Relaxed structures from a DFT study of C on O's site next to Si on Zr's site in ZrO2 (P21/c); at a 3-fold site of O

They can include metastable forms, forms that only their symmetry keeps from distorting, and reference structures, such as a clean host or a free molecule. Many lattices were held, and may come from another functional. Learned potentials proposed many of the starting structures, and made any amorphous part.

A supercell with the defect (1 C, 47 O, 1 Si and 23 Zr atoms, charge +2), relaxed in r2SCAN:
72
Lattice="-6.0151 5.2249 5.2704 -6.0151 -5.2249 5.2704 3.43 0 10.5114" pbc="T T T"
O -3.451 0.872 3.386
Zr -1.744 -0.215 3.727
Zr -4.638 2.371 4.138
Zr -4.644 -2.834 4.152
O -2.951 -1.708 4.457
O -1.099 1.275 5.131
O -5.957 3.95 5.3
O -5.747 -1.287 5.384
O -0.639 -1.266 5.433
O -3.888 -3.551 6.03
O -3.891 1.736 6.047
Zr -2.235 -2.389 6.357
Zr -2.186 2.85 6.373
Zr -5.103 0.233 6.781
Zr 0.042 0.198 6.82
O -3.4 -0.867 7.09
O -6.691 -3.896 7.761
O -6.693 1.331 7.795
O -1.502 1.336 7.778
O -6.216 -1.342 8.027
O -6.193 3.89 8.026
O -1.182 -1.432 8.118
O -9.45 0.97 8.583
O -4.349 -4.288 8.669
O -4.358 0.957 8.672
O 0.779 0.781 8.78
Zr 2.599 -0.151 8.927
Zr -7.767 -0.212 9.016
Zr -2.707 -0.151 9.003
Si -1.058 -2.654 9.327
Zr -5.566 -2.826 9.427
Zr -5.566 2.411 9.459
O -8.997 -1.668 9.759
O -3.87 -1.677 9.774
O -3.865 3.544 9.793
O -1.959 1.252 10.41
O -1.478 -1.381 10.539
O -7.13 1.28 10.466
O -6.632 -1.241 10.683
O -4.763 1.683 11.324
O 0.369 1.735 11.32
O -4.78 -3.552 11.367
Zr -3.123 -2.37 11.65
Zr -3.066 2.802 11.656
Zr -0.784 0.197 12.007
Zr -11.152 0.209 12.06
Zr -5.979 0.261 12.118
O 0.897 -0.966 12.244
O -9.427 -0.895 12.396
O -4.287 -0.861 12.421
O -4.318 4.22 12.493
O -2.416 -3.939 13.005
O -2.341 1.317 13.024
O -1.894 -1.38 13.217
O -7.488 1.433 13.188
O -1.884 3.883 13.245
O -7.079 -1.309 13.311
O -4.98 1.075 14.072
Zr -8.686 -0.227 14.276
Zr -3.395 -0.249 14.284
Zr -6.388 -2.83 14.696
O -4.67 -1.732 14.978
C -5.337 2.087 15.005
O -2.791 -3.94 15.645
O -7.983 1.425 15.592
O -2.74 1.242 15.665
O -7.532 -1.24 15.906
O -5.455 1.487 16.332
Zr -3.913 -2.395 16.884
Zr -3.909 2.752 16.883
Zr -6.81 0.172 17.285
O -5.131 -0.928 17.639

A supercell with the defect (1 C, 47 O, 1 Si and 23 Zr atoms, charge +2), relaxed in HSE06:
72
Lattice="-6.0151 5.2249 5.2704 -6.0151 -5.2249 5.2704 3.43 0 10.5114" pbc="T T T"
O -3.439 0.89 3.369
Zr -1.745 -0.216 3.72
Zr -4.638 2.369 4.141
Zr -4.633 -2.83 4.154
O -2.958 -1.691 4.476
O -1.083 1.279 5.118
O -5.987 3.956 5.295
O -5.76 -1.285 5.391
O -0.649 -1.263 5.442
O -3.874 -3.563 6.014
O -3.881 1.718 6.027
Zr -2.238 -2.385 6.358
Zr -2.194 2.849 6.368
Zr -5.102 0.236 6.784
Zr 0.054 0.211 6.811
O -3.414 -0.881 7.11
O -6.679 -3.899 7.751
O -6.686 1.329 7.788
O -1.49 1.33 7.768
O -6.228 -1.342 8.035
O -6.203 3.892 8.032
O -1.202 -1.44 8.129
O -4.339 -4.273 8.647
O -9.444 0.979 8.574
O 0.798 0.811 8.747
O -4.347 0.975 8.656
Zr 2.608 -0.133 8.912
Zr -7.772 -0.213 9.019
Zr -2.71 -0.152 9
Si -1.06 -2.661 9.332
Zr -5.558 -2.825 9.423
Zr -5.561 2.413 9.462
O -9.014 -1.651 9.779
O -3.881 -1.656 9.791
O -3.876 3.56 9.81
O -1.947 1.255 10.404
O -1.488 -1.378 10.546
O -7.117 1.285 10.46
O -6.649 -1.239 10.688
O -4.768 -3.557 11.343
O -4.755 1.672 11.315
O 0.383 1.714 11.297
Zr -3.122 -2.363 11.644
Zr -3.072 2.807 11.654
Zr -0.779 0.204 12.014
Zr -11.146 0.211 12.059
Zr -5.974 0.261 12.116
O 0.883 -0.983 12.263
O -9.442 -0.915 12.413
O -4.295 -0.87 12.437
O -4.318 4.22 12.501
O -2.399 -3.937 12.997
O -2.331 1.321 13.02
O -1.907 -1.378 13.224
O -7.476 1.423 13.18
O -1.892 3.886 13.247
O -7.093 -1.313 13.312
O -4.977 1.074 14.077
Zr -3.402 -0.251 14.287
Zr -8.69 -0.231 14.271
Zr -6.385 -2.833 14.695
O -4.68 -1.719 14.999
C -5.339 2.068 15.02
O -2.773 -3.934 15.636
O -7.994 1.431 15.582
O -2.731 1.243 15.662
O -7.543 -1.238 15.91
O -5.455 1.467 16.329
Zr -3.915 -2.395 16.882
Zr -3.923 2.747 16.876
Zr -6.803 0.159 17.294
O -5.142 -0.95 17.662

A supercell with the defect (1 C, 47 O, 1 Si and 23 Zr atoms, charge +2), relaxed in PBEsol:
72
Lattice="-6.0151 5.2249 5.2704 -6.0151 -5.2249 5.2704 3.43 0 10.5114" pbc="T T T"
O -3.446 0.874 3.383
Zr -1.74 -0.224 3.725
Zr -4.638 2.364 4.139
Zr -4.647 -2.839 4.152
O -2.955 -1.707 4.458
O -1.097 1.273 5.131
O -5.956 3.957 5.301
O -5.749 -1.284 5.386
O -0.641 -1.264 5.43
O -3.886 -3.549 6.027
O -3.89 1.737 6.045
Zr -2.235 -2.382 6.353
Zr -2.184 2.857 6.373
Zr -5.106 0.241 6.781
Zr 0.042 0.209 6.816
O -3.404 -0.865 7.091
O -6.69 -3.895 7.761
O -6.69 1.332 7.798
O -1.5 1.339 7.777
O -6.22 -1.344 8.026
O -6.191 3.889 8.027
O -1.184 -1.424 8.109
O -9.451 0.966 8.584
O -4.348 -4.29 8.665
O -4.358 0.956 8.671
O 0.787 0.793 8.767
Zr 2.603 -0.151 8.923
Zr -7.765 -0.22 9.015
Zr -2.707 -0.156 9.001
Si -1.059 -2.655 9.328
Zr -5.57 -2.834 9.423
Zr -5.568 2.403 9.464
O -8.997 -1.672 9.76
O -3.871 -1.681 9.77
O -3.866 3.54 9.794
O -1.956 1.252 10.41
O -1.487 -1.372 10.543
O -7.128 1.278 10.466
O -6.635 -1.239 10.682
O -4.763 1.686 11.329
O 0.374 1.729 11.315
O -4.781 -3.546 11.359
Zr -3.126 -2.362 11.649
Zr -3.062 2.81 11.657
Zr -0.788 0.204 12.01
Zr -11.154 0.218 12.058
Zr -5.984 0.265 12.117
O 0.894 -0.968 12.253
O -9.431 -0.896 12.397
O -4.292 -0.86 12.424
O -4.316 4.23 12.487
O -2.413 -3.935 13.007
O -2.339 1.319 13.024
O -1.896 -1.381 13.217
O -7.49 1.431 13.181
O -1.886 3.883 13.244
O -7.082 -1.31 13.31
O -4.974 1.073 14.078
Zr -3.393 -0.256 14.286
Zr -8.689 -0.236 14.275
Zr -6.389 -2.836 14.696
O -4.673 -1.731 14.982
C -5.335 2.069 15.015
O -2.789 -3.938 15.645
O -7.986 1.414 15.601
O -2.742 1.245 15.664
O -7.534 -1.242 15.907
O -5.446 1.489 16.337
Zr -3.913 -2.388 16.883
Zr -3.898 2.762 16.892
Zr -6.816 0.177 17.287
O -5.136 -0.929 17.641

A supercell with the defect (1 C, 47 O, 1 Si and 23 Zr atoms, charge +2), relaxed in RPBE:
72
Lattice="-6.0151 5.2249 5.2704 -6.0151 -5.2249 5.2704 3.43 0 10.5114" pbc="T T T"
O -3.459 0.854 3.406
Zr -1.741 -0.219 3.729
Zr -4.639 2.369 4.138
Zr -4.653 -2.843 4.152
O -2.941 -1.729 4.434
O -1.111 1.271 5.138
O -5.944 3.947 5.297
O -5.734 -1.286 5.382
O -0.63 -1.266 5.429
O -3.899 -3.538 6.048
O -3.903 1.759 6.068
Zr -2.236 -2.386 6.355
Zr -2.182 2.854 6.374
Zr -5.105 0.238 6.78
Zr 0.035 0.196 6.826
O -3.387 -0.847 7.068
O -6.701 -3.893 7.767
O -6.701 1.336 7.8
O -1.51 1.343 7.782
O -6.204 -1.344 8.023
O -6.179 3.89 8.023
O -1.165 -1.423 8.106
O -9.459 0.956 8.598
O -4.356 -4.301 8.686
O -4.366 0.942 8.688
O 0.758 0.747 8.815
Zr 2.586 -0.168 8.935
Zr -7.763 -0.215 9.015
Zr -2.703 -0.154 9.002
Si -1.05 -2.651 9.328
Zr -5.571 -2.83 9.428
Zr -5.569 2.408 9.459
O -8.987 -1.682 9.741
O -3.858 -1.696 9.754
O -3.858 3.534 9.778
O -1.968 1.25 10.412
O -1.467 -1.373 10.542
O -7.14 1.275 10.47
O -6.618 -1.24 10.679
O -4.765 1.69 11.332
O 0.357 1.757 11.343
O -4.789 -3.544 11.39
Zr -3.123 -2.369 11.652
Zr -3.059 2.804 11.655
Zr -0.783 0.199 12.004
Zr -11.156 0.209 12.06
Zr -5.981 0.266 12.115
O 0.91 -0.947 12.221
O -9.415 -0.878 12.378
O -4.279 -0.85 12.403
O -4.322 4.217 12.489
O -2.433 -3.941 13.012
O -2.346 1.316 13.024
O -1.881 -1.386 13.212
O -7.497 1.435 13.187
O -1.878 3.878 13.242
O -7.065 -1.308 13.309
O -4.973 1.081 14.074
Zr -3.388 -0.252 14.281
Zr -8.682 -0.229 14.276
Zr -6.388 -2.833 14.696
O -4.659 -1.748 14.955
C -5.323 2.098 15.007
O -7.982 1.415 15.604
O -2.806 -3.947 15.652
O -2.748 1.241 15.666
O -7.522 -1.241 15.903
O -5.458 1.504 16.344
Zr -3.91 -2.391 16.885
Zr -3.904 2.759 16.885
Zr -6.817 0.177 17.287
O -5.122 -0.913 17.62
